Relaxed crystal structures

Y2Co3 (Cmce), no spin, relaxed in r2SCAN:
{"group": "Cmce", "cell": {"a": 5.094, "b": 9.525, "c": 6.973}, "sites": [["Y", "8f", 0, 0.1592, 0.4035], ["Co", "4a", 0, 0, 0], ["Co", "8e", 0.25, 0.409, 0.25]]}

YCo2 (P6/mmm), no spin, relaxed in r2SCAN:
{"group": "P6/mmm", "cell": {"a": 3.803, "c": 4.016}, "sites": [["Y", "1a", 0, 0, 0], ["Co", "2d", "1/3", "2/3", 0.5]]}

Y2MnCo3 (P63/mmc), relaxed in r2SCAN:
{"group": "P6_3/mmc", "cell": {"a": 5.13, "c": 8.646}, "sites": [["Y", "4f", "1/3", "2/3", 0.0665], ["Mn", "2a", 0, 0, 0], ["Co", "6h", 0.8327, 0.6654, 0.25]]}

Y2Co3Ni (C2/c), relaxed in r2SCAN:
{"group": "C2/c", "cell": {"a": 8.846, "b": 5.228, "c": 9.784, "beta": 125.06}, "sites": [["Y", "8f", 0.1297, 0.5187, 0.1914], ["Ni", "4c", 0.25, 0.25, 0], ["Co", "4d", 0.25, 0.25, 0.5], ["Co", "4a", 0, 0, 0], ["Co", "4e", 0, 0.0235, 0.25]]}

Y2MnCo3 (P6/mmm), relaxed in r2SCAN:
{"group": "P6/mmm", "cell": {"a": 7.709, "c": 4.162}, "sites": [["Y", "1a", 0, 0, 0], ["Y", "3f", 0.5, 0, 0], ["Mn", "2d", "1/3", "2/3", 0.5], ["Co", "6m", 0.1636, 0.3272, 0.5]]}

Y2MnCo3 (C2/c), relaxed in r2SCAN:
{"group": "C2/c", "cell": {"a": 9.024, "b": 5.175, "c": 10.133, "beta": 124.56}, "sites": [["Y", "8f", 0.1274, 0.5143, 0.1874], ["Mn", "4c", 0.25, 0.25, 0], ["Co", "4d", 0.25, 0.25, 0.5], ["Co", "4a", 0, 0, 0], ["Co", "4e", 0, 0.0118, 0.25]]}

Y2MnCo3 (Pmna), relaxed in r2SCAN:
{"group": "Pmna", "cell": {"a": 5.106, "b": 5.224, "c": 7.301}, "sites": [["Y", "4h", 0, 0.2527, 0.3788], ["Mn", "2a", 0, 0, 0], ["Co", "2d", 0, 0.5, 0], ["Co", "4g", 0.25, 0.7439, 0.25]]}
